Relaxed structures: Cmcm ZrSi2(010) on R-3 ZnGeO3(0001)

5 cells of ZrSi2(010) on 3 of ZnGeO3(0001), with [101] along [1-210]; the film is strained by −0.6% and −4.4% in the plane and +2.4% along its normal. The learned potential PET-MAD placed the film on the substrate, for up to three pairs of terminations. DFT then relaxed up to 6 Å on each side of the interface, with the rest of the substrate held and the rest of the film rigid, and the same atoms of each slab alone.

The interface (24 Ge, 72 O, 40 Si, 24 Zn and 20 Zr atoms), relaxed in r2SCAN+rVV10:
180
Lattice="4.9655 0 0 -2.4827 12.9007 0 0 0 44.8" pbc="T T F"
Zn 0.002 -0.001 6.642
Zn 2.484 4.299 6.642
Zn 0.002 8.599 6.642
O 1.858 0.025 6.919
O 4.014 1.595 6.918
O 1.577 2.681 6.922
O -0.625 4.325 6.919
O 1.531 5.895 6.918
O -0.906 6.981 6.922
O 1.858 8.625 6.919
O -0.952 10.195 6.918
O 1.577 11.281 6.922
Ge -0.001 2.866 7.878
Ge 2.482 7.166 7.878
Ge -0.001 11.466 7.878
Ge 2.482 1.432 8.036
Ge 0 5.733 8.036
Ge 2.483 10.033 8.036
O 0.867 1.595 9.028
O 3.433 2.75 9.03
O 0.666 4.253 9.03
O 3.349 5.896 9.028
O 0.95 7.05 9.03
O 3.148 8.553 9.03
O 0.867 10.196 9.028
O -1.532 11.35 9.03
O 0.666 12.853 9.03
Zn 0.001 -0.001 9.85
Zn 2.483 4.299 9.85
Zn 0.001 8.599 9.85
Zn 0 2.867 10.744
Zn 2.483 7.167 10.744
Zn 0 11.467 10.744
O 1.509 0.121 11.532
O 4.107 1.246 11.532
O 1.833 2.933 11.532
O 3.991 4.421 11.532
O 1.624 5.546 11.532
O -0.65 7.234 11.532
O 1.509 8.721 11.532
O -0.859 9.847 11.532
O 1.833 11.534 11.532
Ge 2.483 1.433 12.44
Ge 0 5.734 12.44
Ge 2.483 10.034 12.44
Ge 0 0 12.737
Ge 2.483 4.3 12.737
Ge 0 8.6 12.737
O 3.342 0.187 13.646
O 0.974 1.313 13.646
O 3.133 2.8 13.646
O 0.859 4.487 13.646
O 3.457 5.613 13.646
O 0.65 7.1 13.646
O -1.624 8.788 13.646
O 0.974 9.913 13.646
O -1.833 11.401 13.646
Zn 0 2.867 14.423
Zn 2.483 7.167 14.423
Zn 0 11.467 14.423
Zn 2.483 1.433 15.351
Zn 0 5.734 15.351
Zn 2.483 10.034 15.351
O 4.316 1.5 16.128
O 1.509 2.988 16.128
O 4.107 4.113 16.128
O 1.833 5.8 16.128
O -0.974 7.288 16.128
O 1.624 8.413 16.128
O -0.65 10.1 16.128
O 1.509 11.588 16.128
O -0.859 12.713 16.128
Ge 0 0 17.036
Ge 2.483 4.3 17.036
Ge 0 8.6 17.036
Ge 0 2.867 17.333
Ge 2.483 7.167 17.333
Ge 0 11.467 17.333
O 0.65 1.367 18.242
O 3.342 3.054 18.242
O 0.974 4.179 18.242
O 3.133 5.667 18.242
O 0.859 7.354 18.242
O -1.509 8.48 18.242
O 0.65 9.967 18.242
O -1.624 11.655 18.242
O 0.974 12.78 18.242
Zn 2.494 1.448 18.991
Zn -0.007 5.725 19.029
Zn 2.477 10.03 18.974
Zn 0.023 0.003 19.92
Zn 2.449 4.337 19.977
Zn -0.029 8.593 19.978
O 4.011 1.533 20.683
O 1.59 2.674 20.692
O -0.664 4.415 20.683
O 1.81 8.627 20.706
O -0.983 10.193 20.706
O 1.609 11.342 20.701
O 1.808 0.046 20.811
O 1.506 5.885 20.843
O -0.906 7.023 20.856
Ge -0.023 2.893 21.619
Ge 0.008 11.477 21.729
Ge 2.439 7.188 21.817
Ge 2.446 10.046 21.795
Ge 2.503 1.436 21.884
Ge -0.039 5.758 21.966
O 3.437 2.752 22.691
O 0.879 10.216 22.713
O 0.579 4.234 22.814
O 3.133 0.002 22.929
O 0.935 1.693 22.901
O 3.017 8.639 22.855
O -1.526 11.24 22.909
O 3.366 5.885 22.983
O 0.907 7.062 22.979
Zn 0.147 0.004 23.55
Zn 2.401 4.194 23.464
Zn -0.129 8.746 23.458
Zr 0.867 2.58 25.162
Zr -1.594 10.404 25.224
Zr 3.245 0.025 25.456
Zr 3.531 5.322 25.52
Zr 1.056 7.659 25.479
Si 0.889 10.322 25.927
Si 0.772 0.067 26.01
Si 3.354 2.645 25.967
Si 1.053 5.125 26.102
Si -1.439 7.833 26.089
Si 2.139 1.326 27.572
Si -0.305 3.876 27.592
Si -0.259 9.099 27.618
Si 2.124 11.623 27.555
Si 2.226 6.493 27.673
Zr 4.634 1.325 28.485
Zr 2.179 3.889 28.505
Zr -0.272 6.478 28.514
Zr 2.205 9.074 28.524
Zr -0.338 11.65 28.506
Si 0.936 0.033 30.671
Si 3.419 0.035 30.668
Si 0.936 2.615 30.668
Si 3.419 2.613 30.671
Si 0.937 5.193 30.671
Si 3.419 5.195 30.668
Si 0.936 7.775 30.668
Si 3.419 7.773 30.671
Si -1.546 10.355 30.668
Si 0.937 10.354 30.671
Zr 2.175 1.326 32.834
Zr -0.308 3.906 32.834
Zr 2.175 6.486 32.834
Zr -0.308 9.066 32.834
Zr 2.175 11.646 32.834
Si 4.658 1.326 33.691
Si 2.175 3.906 33.691
Si -0.308 6.486 33.691
Si 2.175 9.067 33.691
Si -0.308 11.647 33.691
Si 3.418 0.033 35.238
Si 0.935 2.614 35.238
Si 3.418 5.194 35.238
Si 0.935 7.774 35.238
Si -1.547 10.354 35.238
Zr 0.938 0.032 36.043
Zr 3.421 2.612 36.043
Zr 0.938 5.192 36.043
Zr 3.421 7.772 36.043
Zr 0.938 10.352 36.043
Si 2.186 1.314 38.246
Si -0.296 3.894 38.246
Si 2.186 6.474 38.246
Si -0.296 9.055 38.246
Si 2.186 11.635 38.246
Si 4.666 1.328 38.251
Si 2.183 3.908 38.251
Si -0.3 6.488 38.251
Si 2.183 9.068 38.251
Si -0.3 11.649 38.251

The strained slab of Cmcm ZrSi2(010) alone (40 Si and 20 Zr atoms), relaxed in r2SCAN+rVV10:
60
Lattice="4.9655 0 0 -2.4827 12.9007 0 0 0 25.92" pbc="T T F"
Zr 3.374 0.053 6.506
Zr 0.892 2.627 6.503
Zr 3.374 5.215 6.505
Zr 0.893 7.787 6.506
Zr -1.591 10.371 6.5
Si 0.892 0.048 7.104
Si 3.375 2.634 7.092
Si 0.892 5.207 7.096
Si 3.375 7.794 7.104
Si 0.892 10.37 7.085
Si 2.136 1.342 8.679
Si -0.35 3.92 8.679
Si 2.132 6.499 8.68
Si -0.346 9.084 8.678
Si 2.13 11.658 8.677
Zr 4.618 1.339 9.596
Zr 2.133 3.921 9.596
Zr -0.35 6.501 9.596
Zr 2.136 9.079 9.596
Zr -0.352 11.662 9.596
Si 0.892 0.049 11.755
Si 3.375 0.051 11.752
Si 0.892 2.631 11.752
Si 3.375 2.629 11.755
Si 0.892 5.209 11.755
Si 3.375 5.211 11.752
Si 0.892 7.791 11.752
Si 3.375 7.789 11.755
Si -1.591 10.371 11.752
Si 0.892 10.37 11.755
Zr 2.131 1.342 13.918
Zr -0.352 3.922 13.918
Zr 2.131 6.502 13.918
Zr -0.352 9.082 13.918
Zr 2.131 11.662 13.918
Si 4.614 1.342 14.775
Si 2.131 3.922 14.775
Si -0.352 6.502 14.775
Si 2.131 9.082 14.775
Si -0.352 11.663 14.775
Si 3.374 0.049 16.322
Si 0.891 2.629 16.322
Si 3.374 5.21 16.322
Si 0.891 7.79 16.322
Si -1.591 10.37 16.322
Zr 0.894 0.047 17.127
Zr 3.377 2.628 17.127
Zr 0.894 5.208 17.127
Zr 3.377 7.788 17.127
Zr 0.894 10.368 17.127
Si 2.142 1.33 19.33
Si 4.622 1.344 19.335
Si -0.341 3.91 19.33
Si 2.139 3.924 19.335
Si -0.344 6.504 19.335
Si 2.142 6.49 19.33
Si -0.341 9.07 19.33
Si 2.139 9.084 19.335
Si -0.344 11.664 19.335
Si 2.142 11.65 19.33

The interface (24 Ge, 72 O, 40 Si, 24 Zn and 20 Zr atoms), relaxed in r2SCAN+rVV10:
180
Lattice="4.9655 0 0 -2.4827 12.9007 0 0 0 46.08" pbc="T T F"
Zn 0.002 -0.001 7.084
Zn 2.484 4.299 7.084
Zn 0.002 8.599 7.084
O 1.858 0.025 7.361
O 4.014 1.595 7.36
O 1.577 2.681 7.363
O -0.625 4.325 7.361
O 1.531 5.895 7.36
O -0.906 6.981 7.363
O 1.858 8.625 7.361
O -0.952 10.195 7.36
O 1.577 11.281 7.363
Ge -0.001 2.866 8.32
Ge 2.482 7.166 8.32
Ge -0.001 11.466 8.32
Ge 2.482 1.432 8.478
Ge 0 5.733 8.478
Ge 2.483 10.033 8.478
O 0.867 1.595 9.47
O 3.433 2.75 9.472
O 0.666 4.253 9.472
O 3.349 5.896 9.47
O 0.95 7.05 9.472
O 3.148 8.553 9.472
O 0.867 10.196 9.47
O -1.532 11.35 9.472
O 0.666 12.853 9.472
Zn 0.001 -0.001 10.292
Zn 2.483 4.299 10.292
Zn 0.001 8.599 10.292
Zn 0 2.867 11.186
Zn 2.483 7.167 11.186
Zn 0 11.467 11.186
O 1.509 0.121 11.973
O 4.107 1.246 11.973
O 1.833 2.933 11.973
O 3.991 4.421 11.973
O 1.624 5.546 11.973
O -0.65 7.234 11.973
O 1.509 8.721 11.973
O -0.859 9.847 11.973
O 1.833 11.534 11.973
Ge 2.483 1.433 12.882
Ge 0 5.734 12.882
Ge 2.483 10.034 12.882
Ge 0 0 13.179
Ge 2.483 4.3 13.179
Ge 0 8.6 13.179
O 3.342 0.187 14.087
O 0.974 1.313 14.087
O 3.133 2.8 14.087
O 0.859 4.487 14.087
O 3.457 5.613 14.087
O 0.65 7.1 14.087
O -1.624 8.788 14.087
O 0.974 9.913 14.087
O -1.833 11.401 14.087
Zn 0 2.867 14.864
Zn 2.483 7.167 14.864
Zn 0 11.467 14.864
Zn 2.483 1.433 15.792
Zn 0 5.734 15.792
Zn 2.483 10.034 15.792
O 4.316 1.5 16.569
O 1.509 2.988 16.569
O 4.107 4.113 16.569
O 1.833 5.8 16.569
O -0.974 7.288 16.569
O 1.624 8.413 16.569
O -0.65 10.1 16.569
O 1.509 11.588 16.569
O -0.859 12.713 16.569
Ge 0 0 17.478
Ge 2.483 4.3 17.478
Ge 0 8.6 17.478
Ge 0 2.867 17.775
Ge 2.483 7.167 17.775
Ge 0 11.467 17.775
O 0.65 1.367 18.683
O 3.342 3.054 18.683
O 0.974 4.179 18.683
O 3.133 5.667 18.683
O 0.859 7.354 18.683
O -1.509 8.48 18.683
O 0.65 9.967 18.683
O -1.624 11.655 18.683
O 0.974 12.78 18.683
Zn 2.489 1.441 19.419
Zn -0.005 5.719 19.431
Zn 2.474 10.044 19.442
Zn 0.02 0.033 20.389
Zn 2.479 4.29 20.405
Zn -0.015 8.606 20.418
O 3.982 1.579 21.087
O 1.582 2.666 21.085
O -0.658 4.404 21.163
O 1.576 5.884 21.183
O 1.842 8.678 21.15
O 1.688 11.301 21.185
O -0.652 12.897 21.168
O -0.878 6.981 21.258
O -0.931 10.2 21.262
Ge -0.012 2.861 22.101
Ge 0.093 11.487 22.146
Ge 2.468 7.222 22.151
Ge 2.467 1.436 22.262
Ge 0.063 5.724 22.332
Ge 2.5 10.034 22.354
O 0.877 1.583 23.181
O 3.412 2.739 23.176
O 0.702 4.242 23.18
O 3.159 8.573 23.249
O 0.68 12.896 23.197
O 0.982 7.023 23.273
O 0.914 10.217 23.267
O 3.476 5.907 23.528
O -1.526 11.294 23.527
Zn -0.006 8.602 23.999
Zn 4.864 0.186 24.081
Zn 2.415 4.13 24.061
Si 3.573 6.102 25.335
Si -1.387 11.165 25.337
Si 1.008 3.443 26.031
Si 3.499 0.963 26.072
Si 1.115 8.653 26.154
Zr 1.076 6.054 26.574
Zr -1.373 8.649 26.625
Zr 1.079 11.251 26.572
Zr 1.025 0.875 26.668
Zr 3.5 3.526 26.677
Si -0.175 2.196 28.8
Si 2.307 2.207 28.806
Si -0.179 4.797 28.77
Si 2.292 4.793 28.775
Si -0.178 7.361 28.761
Si 2.3 7.353 28.762
Si -0.182 9.94 28.766
Si 2.298 9.95 28.756
Si -0.179 12.505 28.764
Si 2.292 12.509 28.774
Zr 3.542 0.911 30.948
Zr 1.06 3.492 30.948
Zr 3.542 6.072 30.948
Zr 1.06 8.652 30.948
Zr -1.423 11.232 30.948
Si 1.06 0.912 31.806
Si 3.542 3.492 31.806
Si 1.06 6.072 31.806
Si -1.423 8.652 31.806
Si 1.06 11.232 31.806
Si 2.302 2.2 33.342
Si -0.181 4.78 33.342
Si 2.302 7.36 33.342
Si -0.181 9.94 33.342
Si 2.302 12.52 33.342
Zr -0.18 2.201 34.203
Zr 2.303 4.781 34.203
Zr -0.18 7.361 34.203
Zr 2.303 9.941 34.203
Zr -0.18 12.521 34.203
Si 1.063 0.91 36.364
Si 3.544 0.913 36.36
Si 1.061 3.493 36.36
Si 3.546 3.491 36.364
Si 1.063 6.071 36.364
Si 3.544 6.073 36.36
Si -1.42 8.651 36.364
Si 1.061 8.654 36.36
Si -1.421 11.234 36.36
Si 1.063 11.231 36.364
Zr 2.298 2.202 38.495
Zr -0.185 4.782 38.495
Zr 2.298 7.362 38.495
Zr -0.185 9.943 38.495
Zr 2.298 12.523 38.495
Si -0.186 2.201 39.183
Si 2.297 4.782 39.183
Si -0.186 7.362 39.183
Si 2.297 9.942 39.183
Si -0.186 12.522 39.183

The strained slab of Cmcm ZrSi2(010) alone (40 Si and 20 Zr atoms), relaxed in r2SCAN+rVV10:
60
Lattice="4.9655 0 0 -2.4827 12.9007 0 0 0 26.88" pbc="T T F"
Si 3.484 0.917 6.749
Si 1.001 3.497 6.75
Si 3.484 6.078 6.748
Si 1.001 8.658 6.75
Si -1.481 11.238 6.748
Zr 1.001 0.917 7.486
Zr 3.484 3.498 7.486
Zr 1.001 6.078 7.486
Zr -1.481 8.658 7.486
Zr 1.001 11.238 7.486
Si -0.24 2.208 9.636
Si 2.243 2.207 9.641
Si -0.24 4.788 9.641
Si 2.243 4.788 9.636
Si -0.24 7.368 9.636
Si 2.243 7.368 9.641
Si -0.24 9.948 9.641
Si 2.243 9.948 9.636
Si -0.24 12.528 9.636
Si 2.243 12.528 9.641
Zr 3.485 0.918 11.812
Zr 1.002 3.498 11.812
Zr 3.485 6.078 11.812
Zr 1.002 8.658 11.812
Zr -1.48 11.238 11.812
Si 1.002 0.918 12.67
Si 3.485 3.498 12.67
Si 1.002 6.078 12.67
Si -1.48 8.659 12.67
Si 1.002 11.239 12.67
Si 2.245 2.206 14.206
Si -0.238 4.786 14.206
Si 2.245 7.366 14.206
Si -0.238 9.946 14.206
Si 2.245 12.527 14.206
Zr -0.237 2.207 15.066
Zr 2.246 4.787 15.066
Zr -0.237 7.367 15.066
Zr 2.246 9.947 15.066
Zr -0.237 12.527 15.066
Si 1.006 0.917 17.228
Si 3.487 0.919 17.224
Si 1.004 3.499 17.224
Si 3.488 3.497 17.228
Si 1.006 6.077 17.228
Si 3.487 6.08 17.224
Si -1.477 8.657 17.228
Si 1.004 8.66 17.224
Si -1.479 11.24 17.224
Si 1.006 11.237 17.228
Zr 2.241 2.208 19.358
Zr -0.242 4.789 19.358
Zr 2.241 7.369 19.358
Zr -0.242 9.949 19.358
Zr 2.241 12.529 19.358
Si -0.243 2.208 20.047
Si 2.239 4.788 20.047
Si -0.243 7.368 20.047
Si 2.239 9.948 20.047
Si -0.243 12.528 20.047

The interface (24 Ge, 72 O, 40 Si, 24 Zn and 20 Zr atoms), relaxed in r2SCAN+rVV10:
180
Lattice="4.9655 0 0 -2.4827 12.9007 0 0 0 46.08" pbc="T T F"
Zn 0.002 -0.001 7.056
Zn 2.484 4.299 7.056
Zn 0.002 8.599 7.056
O 1.858 0.025 7.333
O 4.014 1.595 7.332
O 1.577 2.681 7.335
O -0.625 4.325 7.333
O 1.531 5.895 7.332
O -0.906 6.981 7.335
O 1.858 8.625 7.333
O -0.952 10.195 7.332
O 1.577 11.281 7.335
Ge -0.001 2.866 8.292
Ge 2.482 7.166 8.292
Ge -0.001 11.466 8.292
Ge 2.482 1.432 8.45
Ge 0 5.733 8.45
Ge 2.483 10.033 8.45
O 0.867 1.595 9.442
O 3.433 2.75 9.444
O 0.666 4.253 9.444
O 3.349 5.896 9.442
O 0.95 7.05 9.444
O 3.148 8.553 9.444
O 0.867 10.196 9.442
O -1.532 11.35 9.444
O 0.666 12.853 9.444
Zn 0.001 -0.001 10.264
Zn 2.483 4.299 10.264
Zn 0.001 8.599 10.264
Zn 0 2.867 11.158
Zn 2.483 7.167 11.158
Zn 0 11.467 11.158
O 1.509 0.121 11.945
O 4.107 1.246 11.945
O 1.833 2.933 11.945
O 3.991 4.421 11.945
O 1.624 5.546 11.945
O -0.65 7.234 11.945
O 1.509 8.721 11.945
O -0.859 9.847 11.945
O 1.833 11.534 11.945
Ge 2.483 1.433 12.854
Ge 0 5.734 12.854
Ge 2.483 10.034 12.854
Ge 0 0 13.151
Ge 2.483 4.3 13.151
Ge 0 8.6 13.151
O 3.342 0.187 14.059
O 0.974 1.313 14.059
O 3.133 2.8 14.059
O 0.859 4.487 14.059
O 3.457 5.613 14.059
O 0.65 7.1 14.059
O -1.624 8.788 14.059
O 0.974 9.913 14.059
O -1.833 11.401 14.059
Zn 0 2.867 14.836
Zn 2.483 7.167 14.836
Zn 0 11.467 14.836
Zn 2.483 1.433 15.764
Zn 0 5.734 15.764
Zn 2.483 10.034 15.764
O 4.316 1.5 16.541
O 1.509 2.988 16.541
O 4.107 4.113 16.541
O 1.833 5.8 16.541
O -0.974 7.288 16.541
O 1.624 8.413 16.541
O -0.65 10.1 16.541
O 1.509 11.588 16.541
O -0.859 12.713 16.541
Ge 0 0 17.45
Ge 2.483 4.3 17.45
Ge 0 8.6 17.45
Ge 0 2.867 17.747
Ge 2.483 7.167 17.747
Ge 0 11.467 17.747
O 0.65 1.367 18.655
O 3.342 3.054 18.655
O 0.974 4.179 18.655
O 3.133 5.667 18.655
O 0.859 7.354 18.655
O -1.509 8.48 18.655
O 0.65 9.967 18.655
O -1.624 11.655 18.655
O 0.974 12.78 18.655
Zn 2.484 1.437 19.421
Zn 0 5.729 19.412
Zn 2.483 10.028 19.419
Zn 2.478 4.287 20.368
Zn 0.002 8.582 20.362
Zn -2.471 12.891 20.361
O 1.611 2.665 21.125
O -0.657 4.327 21.129
O 1.521 5.852 21.114
O -0.882 6.979 21.144
O 1.834 8.64 21.144
O 1.836 0.023 21.175
O 4.012 1.535 21.167
O -0.952 10.138 21.158
O 1.612 11.298 21.175
Ge 0.003 2.861 22.13
Ge 2.476 7.137 22.124
Ge -0.003 11.446 22.152
Ge 2.48 1.434 22.299
Ge -0.001 5.708 22.275
Ge 2.482 10.013 22.296
O 0.893 1.602 23.236
O 0.662 4.259 23.212
O 3.383 5.88 23.246
O 0.939 6.999 23.214
O 3.421 2.722 23.258
O 3.112 8.545 23.267
O 0.902 10.192 23.26
O -1.536 11.288 23.264
O 0.614 12.875 23.318
Zn -2.469 12.885 23.739
Zn 0.007 8.578 23.767
Zn 2.472 4.296 23.875
Si 2.332 0.06 26.087
Si 2.314 8.224 26.117
Si 4.899 0.163 26.244
Si -0.094 3.002 26.234
Si 2.25 3.016 26.221
Si -0.079 8.152 26.232
Si -0.114 5.358 26.285
Si 2.238 5.422 26.259
Si -0.162 10.6 26.36
Si 2.327 10.605 26.371
Zr 3.574 1.589 28.259
Zr 3.579 6.762 28.31
Zr 1.07 9.35 28.524
Zr -1.415 11.896 28.524
Zr 1.106 4.18 28.552
Si 1.088 1.591 29.231
Si 3.586 4.168 29.243
Si 1.093 6.754 29.245
Si -1.406 9.322 29.266
Si 1.066 11.943 29.265
Si 4.811 0.303 30.8
Si 2.329 2.883 30.8
Si -0.154 5.463 30.8
Si 2.329 8.043 30.8
Si -0.154 10.624 30.8
Zr 2.329 0.304 31.66
Zr -0.153 2.884 31.66
Zr 2.329 5.464 31.66
Zr -0.153 8.044 31.66
Zr 2.329 10.624 31.66
Si 1.089 1.592 33.826
Si 3.572 1.594 33.823
Si 1.089 4.174 33.823
Si 3.572 4.172 33.826
Si 1.089 6.752 33.826
Si 3.572 6.754 33.823
Si -1.394 9.332 33.826
Si 1.089 9.334 33.823
Si -1.394 11.915 33.823
Si 1.089 11.913 33.826
Zr 4.81 0.303 35.959
Zr 2.328 2.883 35.959
Zr -0.155 5.463 35.959
Zr 2.328 8.043 35.959
Zr -0.155 10.624 35.959
Si 2.328 0.304 36.916
Si -0.155 2.884 36.916
Si 2.328 5.464 36.916
Si -0.155 8.044 36.916
Si 2.328 10.624 36.916
Si 3.57 1.594 38.592
Si 1.087 4.174 38.592
Si 3.57 6.754 38.592
Si 1.087 9.334 38.592
Si -1.396 11.914 38.592
Zr 1.087 1.594 38.99
Zr 3.569 4.174 38.99
Zr 1.087 6.754 38.99
Zr -1.396 9.335 38.99
Zr 1.087 11.915 38.99

The strained slab of Cmcm ZrSi2(010) alone (40 Si and 20 Zr atoms), relaxed in r2SCAN+rVV10:
60
Lattice="4.9655 0 0 -2.4827 12.9007 0 0 0 25.92" pbc="T T F"
Si 2.346 0.231 6.559
Si 4.833 0.232 6.562
Si -0.133 2.821 6.556
Si 2.347 2.822 6.56
Si -0.134 5.397 6.565
Si 2.348 5.397 6.56
Si -0.136 7.973 6.555
Si 2.349 7.974 6.56
Si -0.137 10.564 6.564
Si 2.35 10.563 6.558
Zr 3.589 1.527 8.812
Zr 1.106 4.108 8.819
Zr 3.588 6.687 8.818
Zr 1.106 9.268 8.812
Zr -1.377 11.848 8.822
Si 1.106 1.528 9.592
Si 3.589 4.107 9.592
Si 1.106 6.689 9.592
Si -1.377 9.267 9.592
Si 1.106 11.848 9.592
Si 4.829 0.237 11.144
Si 2.346 2.817 11.144
Si -0.137 5.397 11.144
Si 2.346 7.977 11.144
Si -0.137 10.558 11.144
Zr 2.347 0.238 12.005
Zr -0.136 2.818 12.005
Zr 2.347 5.398 12.005
Zr -0.136 7.978 12.005
Zr 2.347 10.558 12.005
Si 1.107 1.526 14.171
Si 3.589 1.528 14.167
Si 1.107 4.108 14.167
Si 3.59 4.106 14.171
Si 1.107 6.686 14.171
Si 3.589 6.688 14.167
Si -1.376 9.267 14.171
Si 1.107 9.268 14.167
Si -1.376 11.848 14.167
Si 1.107 11.847 14.171
Zr 4.828 0.237 16.304
Zr 2.345 2.817 16.304
Zr -0.137 5.397 16.304
Zr 2.345 7.978 16.304
Zr -0.137 10.558 16.304
Si 2.345 0.238 17.261
Si -0.137 2.818 17.261
Si 2.346 5.398 17.261
Si -0.137 7.978 17.261
Si 2.346 10.558 17.261
Si 3.588 1.528 18.936
Si 1.105 4.108 18.936
Si 3.588 6.688 18.936
Si 1.105 9.268 18.936
Si -1.378 11.848 18.936
Zr 1.104 1.528 19.334
Zr 3.587 4.108 19.334
Zr 1.104 6.688 19.334
Zr -1.378 9.268 19.334
Zr 1.104 11.849 19.334
